Relaxed structures from a DFT study of Zn on In's site in In2O3 (Ia-3)

They can include metastable forms and reference structures, such as a clean host or a free molecule. Learned potentials proposed many of the starting structures, and made any amorphous part.

A periodic cell (In63O96Zn, charge -1), relaxed in HSE06:
160
Lattice="-10.1395 0 10.1395 -10.1395 0 -10.1395 0 -10.1395 -10.1395" pbc="T T T"
In -10.517 -10.101 -17.754
O -8.936 -9.026 -16.784
O -11.712 -8.947 -16.333
In -10.179 -7.615 -15.585
In -7.613 -9.79 -15.214
O -13.647 -8.948 -14.082
O -9.029 -8.568 -14.024
O -11.253 -6.645 -14.005
O -6.265 -9.026 -13.643
In -9.797 -10.134 -12.682
In -4.72 -10.134 -12.666
In -12.678 -7.601 -12.676
In -7.605 -7.605 -12.674
In -10.49 -5.075 -12.682
O -11.336 -9.024 -11.704
O -8.946 -6.184 -11.705
O -8.578 -8.946 -11.259
O -14.096 -8.573 -11.327
O -3.957 -8.564 -11.343
O -6.181 -6.641 -11.324
O -11.254 -3.504 -11.334
O -11.707 -6.264 -11.249
In -10.141 -7.603 -10.486
In -12.676 -9.794 -10.141
In -2.546 -9.763 -10.101
In -7.597 -5.42 -10.134
In -12.673 -4.723 -10.139
In -15.211 -7.603 -9.794
In -5.032 -7.594 -9.763
In -10.146 -2.527 -9.789
O -16.775 -8.944 -9.024
O -6.646 -8.942 -9.026
O -13.641 -6.264 -9.023
O -3.498 -6.262 -9.015
O -8.574 -3.875 -9.025
O -11.716 -1.204 -9.026
O -11.256 -8.571 -8.945
O -1.125 -8.567 -8.947
O -9.031 -6.637 -8.945
O -14.094 -3.505 -8.943
O -14.016 -9.024 -8.571
O -3.879 -9.016 -8.567
O -16.398 -6.184 -8.572
O -6.274 -6.183 -8.564
O -11.334 -3.96 -8.572
O -8.955 -1.111 -8.568
In -5.394 -10.124 -7.611
In -17.747 -7.601 -7.601
In -12.675 -7.605 -7.604
In -7.603 -7.608 -7.607
Zn -2.535 -7.604 -7.605
In -14.864 -5.068 -7.603
In -9.793 -5.07 -7.606
In -4.694 -5.108 -7.594
In -12.672 -2.533 -7.601
In -7.605 -2.535 -7.604
O -8.952 -9.025 -6.636
O -11.334 -6.186 -6.638
O -1.193 -6.193 -6.642
O -16.402 -3.954 -6.634
O -6.255 -3.959 -6.641
O -14.018 -1.127 -6.632
O -16.319 -8.572 -6.264
O -6.197 -8.577 -6.261
O -14.094 -6.638 -6.263
O -3.947 -6.642 -6.261
O -9.021 -3.508 -6.263
O -11.253 -1.576 -6.267
O -11.708 -8.945 -6.186
O -18.704 -6.267 -6.183
O -8.575 -6.265 -6.185
O -13.643 -3.881 -6.184
O -3.495 -3.866 -6.182
O -6.636 -1.194 -6.183
In -10.139 -7.606 -5.415
In -15.209 -2.531 -5.413
In -5.065 -2.543 -5.42
In -7.602 -9.796 -5.07
In -12.674 -5.415 -5.068
In -2.525 -5.446 -5.108
In -17.747 -4.729 -5.071
In -7.597 -4.726 -5.075
In -12.668 -0.323 -5.085
In -15.209 -7.606 -4.723
In -5.055 -7.598 -4.746
In -10.142 -2.533 -4.729
O -13.643 -8.945 -3.96
O -16.772 -6.263 -3.95
O -6.637 -6.263 -3.954
O -11.705 -3.878 -3.954
O -1.572 -3.885 -3.959
O -8.572 -1.195 -3.956
O -9.025 -8.574 -3.877
O -11.254 -6.637 -3.881
O -16.325 -3.505 -3.875
O -6.184 -3.502 -3.875
O -14.091 -1.564 -3.877
O -3.957 -1.566 -3.875
O -6.263 -9.02 -3.505
O -14.014 -6.185 -3.505
O -3.873 -6.183 -3.493
O -19.085 -3.956 -3.502
O -8.945 -3.954 -3.505
O -11.334 -1.116 -3.503
In -9.8 -10.138 -2.532
In -12.672 -7.608 -2.533
In -7.605 -7.605 -2.535
In -15.553 -5.075 -2.526
In -10.483 -5.071 -2.531
In -5.411 -5.072 -2.537
In -17.745 -2.535 -2.534
In -12.675 -2.535 -2.535
In -7.605 -2.534 -2.535
In -2.535 -2.535 -2.535
In -14.867 0.001 -2.538
O -11.337 -9.026 -1.576
O -8.948 -6.189 -1.564
O -14.016 -3.954 -1.566
O -3.877 -3.95 -1.562
O -16.404 -1.115 -1.564
O -6.265 -1.113 -1.568
O -6.186 -6.635 -1.192
O -11.259 -3.505 -1.192
O -19.166 -1.568 -1.194
O -9.025 -1.565 -1.194
O -8.573 -8.946 -1.115
O -11.703 -6.261 -1.127
O -16.777 -3.875 -1.113
O -6.635 -3.875 -1.115
O -13.645 -1.192 -1.115
O -3.499 -1.185 -1.111
In -10.156 -7.611 -0.323
In -15.208 -2.537 -0.34
In -5.065 -2.527 -0.343
In -7.609 -5.413 0.001
In -12.682 -4.747 0.016
In -17.753 -0.343 0.005
In -7.603 -0.341 0.002
In -10.141 -2.538 0.344
O -8.576 -3.877 1.12
O -11.707 -1.188 1.114
O -9.013 -6.632 1.192
O -14.097 -3.494 1.198
O -16.329 -1.562 1.194
O -6.186 -1.567 1.194
O -11.332 -3.943 1.563
O -8.948 -1.116 1.565
In -9.817 -5.086 2.542
In -12.678 -2.537 2.532
In -7.605 -2.535 2.535
In -15.557 0.001 2.537
In -10.486 -0.001 2.534
O -14.016 -1.109 3.503
O -9.024 -3.503 3.877
O -11.256 -1.565 3.874
O -6.635 -1.193 3.951
In -12.677 -0.347 5.069
In -10.145 -2.543 5.413
O -8.576 -1.195 6.186
O -11.334 -1.119 6.632

A periodic cell (In63O96Zn, charge -1), relaxed in DD-r2SCAN (23.2% exact exchange):
160
Lattice="-10.079 0 10.079 -10.079 0 -10.079 0 -10.079 -10.079" pbc="T T T"
In -10.455 -10.04 -17.648
O -8.882 -8.976 -16.685
O -11.646 -8.891 -16.234
In -10.119 -7.57 -15.493
In -7.568 -9.732 -15.123
O -13.566 -8.893 -13.999
O -8.979 -8.516 -13.938
O -11.183 -6.606 -13.92
O -6.23 -8.975 -13.562
In -9.739 -10.074 -12.607
In -4.693 -10.074 -12.59
In -12.602 -7.557 -12.6
In -7.56 -7.559 -12.598
In -10.427 -5.045 -12.606
O -11.27 -8.973 -11.634
O -8.89 -6.144 -11.635
O -14.014 -8.521 -11.262
O -3.937 -8.512 -11.276
O -6.141 -6.602 -11.258
O -11.184 -3.483 -11.268
O -8.526 -8.891 -11.188
O -11.638 -6.229 -11.179
In -10.08 -7.558 -10.422
In -12.601 -9.736 -10.08
In -7.552 -5.387 -10.073
In -12.598 -4.696 -10.078
In -2.531 -9.704 -10.04
In -15.12 -7.558 -9.735
In -5.001 -7.549 -9.703
In -10.085 -2.512 -9.731
O -16.675 -8.889 -8.972
O -6.606 -8.886 -8.974
O -13.56 -6.229 -8.972
O -3.474 -6.228 -8.963
O -8.523 -3.85 -8.974
O -11.647 -1.198 -8.976
O -11.186 -8.52 -8.889
O -1.116 -8.513 -8.89
O -8.979 -6.598 -8.889
O -14.013 -3.484 -8.888
O -13.93 -8.973 -8.519
O -3.852 -8.964 -8.512
O -16.303 -6.145 -8.521
O -6.238 -6.143 -8.512
O -11.269 -3.939 -8.52
O -8.9 -1.101 -8.516
In -5.361 -10.063 -7.564
In -17.641 -7.557 -7.556
In -12.599 -7.559 -7.559
In -7.558 -7.562 -7.561
Zn -2.52 -7.559 -7.559
In -14.776 -5.038 -7.557
In -9.736 -5.04 -7.56
In -12.597 -2.518 -7.556
In -7.56 -2.52 -7.559
In -4.665 -5.078 -7.548
O -8.896 -8.974 -6.597
O -1.189 -6.155 -6.605
O -11.269 -6.146 -6.598
O -16.307 -3.934 -6.595
O -6.219 -3.938 -6.602
O -13.933 -1.119 -6.592
O -16.219 -8.521 -6.228
O -6.159 -8.526 -6.225
O -14.013 -6.599 -6.228
O -3.925 -6.605 -6.227
O -8.97 -3.486 -6.227
O -11.184 -1.566 -6.232
O -11.639 -8.89 -6.145
O -18.593 -6.233 -6.143
O -8.524 -6.23 -6.145
O -13.561 -3.856 -6.144
O -3.473 -3.842 -6.142
O -6.597 -1.19 -6.143
In -10.078 -7.561 -5.382
In -15.119 -2.517 -5.379
In -5.035 -2.528 -5.386
In -2.51 -5.415 -5.078
In -12.594 -0.32 -5.055
In -7.557 -9.739 -5.039
In -12.598 -5.383 -5.038
In -17.642 -4.702 -5.041
In -7.551 -4.699 -5.044
In -15.119 -7.561 -4.695
In -5.024 -7.554 -4.718
In -10.082 -2.517 -4.702
O -13.561 -8.89 -3.938
O -8.974 -8.523 -3.851
O -11.185 -6.597 -3.856
O -16.673 -6.228 -3.929
O -6.597 -6.229 -3.933
O -11.636 -3.852 -3.933
O -1.564 -3.86 -3.938
O -14.01 -1.556 -3.851
O -8.521 -1.19 -3.935
O -16.225 -3.485 -3.849
O -6.144 -3.481 -3.849
O -3.936 -1.557 -3.849
O -6.228 -8.97 -3.483
O -13.929 -6.146 -3.483
O -3.847 -6.144 -3.473
O -18.969 -3.936 -3.48
O -8.889 -3.934 -3.484
O -11.269 -1.106 -3.482
In -9.742 -10.077 -2.517
In -12.597 -7.562 -2.517
In -7.56 -7.559 -2.519
In -15.459 -5.045 -2.51
In -10.42 -5.04 -2.516
In -5.378 -5.041 -2.522
In -17.64 -2.521 -2.518
In -12.599 -2.52 -2.519
In -7.559 -2.519 -2.52
In -2.52 -2.52 -2.519
In -14.779 0 -2.522
O -11.272 -8.975 -1.565
O -8.892 -6.149 -1.555
O -13.93 -3.934 -1.556
O -3.852 -3.93 -1.553
O -16.309 -1.106 -1.554
O -6.23 -1.104 -1.558
O -6.146 -6.595 -1.187
O -11.189 -3.484 -1.187
O -19.055 -1.559 -1.189
O -8.974 -1.555 -1.19
O -8.522 -8.89 -1.105
O -11.633 -6.226 -1.118
O -16.678 -3.85 -1.103
O -6.595 -3.849 -1.106
O -13.563 -1.188 -1.105
O -3.477 -1.18 -1.101
In -10.096 -7.565 -0.32
In -15.117 -2.523 -0.337
In -5.035 -2.511 -0.34
In -7.563 -5.38 0.001
In -12.605 -4.719 0.017
In -17.648 -0.34 0.006
In -7.557 -0.338 0.002
In -10.08 -2.523 0.341
O -8.524 -3.852 1.11
O -11.638 -1.184 1.106
O -8.961 -6.593 1.187
O -14.015 -3.474 1.194
O -16.229 -1.553 1.189
O -6.146 -1.557 1.19
O -11.266 -3.921 1.554
O -8.892 -1.106 1.556
In -9.759 -5.056 2.526
In -12.602 -2.522 2.518
In -7.56 -2.52 2.52
In -15.463 0 2.522
In -10.423 -0.001 2.519
O -13.93 -1.101 3.482
O -11.186 -1.556 3.849
O -8.974 -3.483 3.851
O -6.596 -1.188 3.931
In -12.601 -0.344 5.04
In -10.085 -2.528 5.38
O -8.525 -1.19 6.146
O -11.268 -1.11 6.593

A periodic cell (In63O96Zn, charge -1), relaxed in r2SCAN:
160
Lattice="-10.1569 0 10.1569 -10.1569 0 -10.1569 0 -10.1569 -10.1569" pbc="T T T"
In -10.537 -10.117 -17.786
O -8.953 -9.044 -16.815
O -11.743 -8.957 -16.367
In -10.198 -7.63 -15.614
In -7.627 -9.807 -15.24
O -13.669 -8.963 -14.106
O -9.047 -8.581 -14.048
O -11.271 -6.659 -14.03
O -6.277 -9.043 -13.665
In -9.814 -10.152 -12.704
In -4.729 -10.152 -12.687
In -12.7 -7.615 -12.697
In -7.618 -7.618 -12.696
In -10.508 -5.084 -12.704
O -11.356 -9.041 -11.725
O -8.96 -6.193 -11.726
O -3.966 -8.577 -11.361
O -11.272 -3.509 -11.354
O -8.591 -8.961 -11.276
O -14.121 -8.586 -11.347
O -6.19 -6.655 -11.343
O -11.729 -6.276 -11.267
In -10.158 -7.616 -10.504
In -12.698 -9.811 -10.157
In -7.61 -5.429 -10.151
In -12.695 -4.731 -10.156
In -2.552 -9.778 -10.116
In -15.237 -7.616 -9.81
In -5.039 -7.606 -9.777
In -10.163 -2.531 -9.806
O -16.805 -8.959 -9.04
O -6.657 -8.956 -9.043
O -11.274 -8.584 -8.96
O -1.132 -8.572 -8.956
O -9.047 -6.65 -8.959
O -13.663 -6.275 -9.04
O -3.494 -6.279 -9.024
O -8.588 -3.881 -9.042
O -14.12 -3.51 -8.958
O -11.738 -1.205 -9.044
O -14.039 -9.041 -8.583
O -3.879 -9.026 -8.571
O -16.427 -6.194 -8.585
O -6.284 -6.191 -8.576
O -11.355 -3.968 -8.585
O -8.971 -1.111 -8.58
In -5.402 -10.14 -7.623
In -17.777 -7.615 -7.614
In -12.697 -7.618 -7.617
In -7.616 -7.621 -7.62
Zn -2.54 -7.618 -7.617
In -14.89 -5.077 -7.616
In -9.81 -5.079 -7.619
In -4.7 -5.119 -7.605
In -12.694 -2.537 -7.614
In -7.618 -2.539 -7.617
O -11.354 -6.195 -6.651
O -1.201 -6.21 -6.663
O -6.266 -3.968 -6.654
O -8.966 -9.042 -6.649
O -16.431 -3.963 -6.647
O -14.042 -1.129 -6.644
O -16.347 -8.585 -6.275
O -6.208 -8.59 -6.272
O -14.12 -6.652 -6.275
O -3.948 -6.664 -6.278
O -9.037 -3.512 -6.274
O -11.271 -1.578 -6.279
O -11.73 -8.96 -6.195
O -18.737 -6.28 -6.191
O -8.588 -6.277 -6.194
O -13.664 -3.887 -6.193
O -3.499 -3.874 -6.19
O -6.649 -1.198 -6.192
In -10.156 -7.619 -5.424
In -15.235 -2.536 -5.422
In -5.074 -2.548 -5.428
In -7.615 -9.814 -5.079
In -2.528 -5.458 -5.118
In -12.696 -5.425 -5.077
In -17.778 -4.738 -5.08
In -7.61 -4.735 -5.083
In -12.691 -0.322 -5.095
In -5.062 -7.612 -4.755
In -15.236 -7.62 -4.73
In -10.16 -2.537 -4.737
O -13.665 -8.96 -3.967
O -16.803 -6.275 -3.958
O -6.65 -6.275 -3.962
O -11.727 -3.883 -3.962
O -1.577 -3.892 -3.967
O -8.586 -1.198 -3.963
O -9.042 -8.588 -3.883
O -11.273 -6.65 -3.887
O -16.352 -3.51 -3.88
O -6.193 -3.507 -3.881
O -14.116 -1.569 -3.882
O -3.965 -1.57 -3.88
O -6.274 -9.037 -3.51
O -14.038 -6.195 -3.509
O -3.878 -6.192 -3.5
O -19.117 -3.965 -3.506
O -8.96 -3.963 -3.509
O -11.355 -1.116 -3.508
In -9.817 -10.155 -2.536
In -12.694 -7.621 -2.537
In -7.618 -7.618 -2.539
In -15.58 -5.084 -2.53
In -10.501 -5.079 -2.536
In -5.42 -5.081 -2.541
In -17.776 -2.54 -2.538
In -12.697 -2.539 -2.539
In -7.618 -2.539 -2.539
In -2.54 -2.539 -2.539
In -14.892 0.001 -2.542
O -11.358 -9.044 -1.577
O -8.962 -6.199 -1.568
O -14.039 -3.963 -1.57
O -3.883 -3.958 -1.566
O -16.434 -1.116 -1.568
O -6.276 -1.114 -1.571
O -6.195 -6.648 -1.195
O -11.278 -3.51 -1.195
O -19.2 -1.572 -1.197
O -9.042 -1.569 -1.197
O -8.587 -8.96 -1.115
O -11.724 -6.273 -1.128
O -16.808 -3.881 -1.114
O -6.647 -3.881 -1.116
O -13.667 -1.195 -1.115
O -3.503 -1.187 -1.11
In -10.174 -7.624 -0.322
In -15.234 -2.542 -0.34
In -5.074 -2.531 -0.343
In -7.621 -5.422 0.001
In -12.703 -4.756 0.017
In -17.784 -0.344 0.006
In -7.616 -0.341 0.003
In -10.159 -2.542 0.344
O -8.589 -3.883 1.121
O -11.729 -1.191 1.116
O -9.029 -6.645 1.195
O -14.123 -3.501 1.202
O -16.356 -1.567 1.197
O -6.195 -1.57 1.197
O -11.352 -3.95 1.567
O -8.963 -1.116 1.57
In -9.835 -5.095 2.546
In -12.7 -2.541 2.537
In -7.618 -2.539 2.54
In -15.583 0 2.542
In -10.504 -0.001 2.539
O -14.039 -1.111 3.508
O -9.042 -3.508 3.882
O -11.274 -1.569 3.88
O -6.647 -1.195 3.959
In -12.699 -0.347 5.079
In -10.163 -2.548 5.423
O -8.589 -1.198 6.195
O -11.354 -1.12 6.646
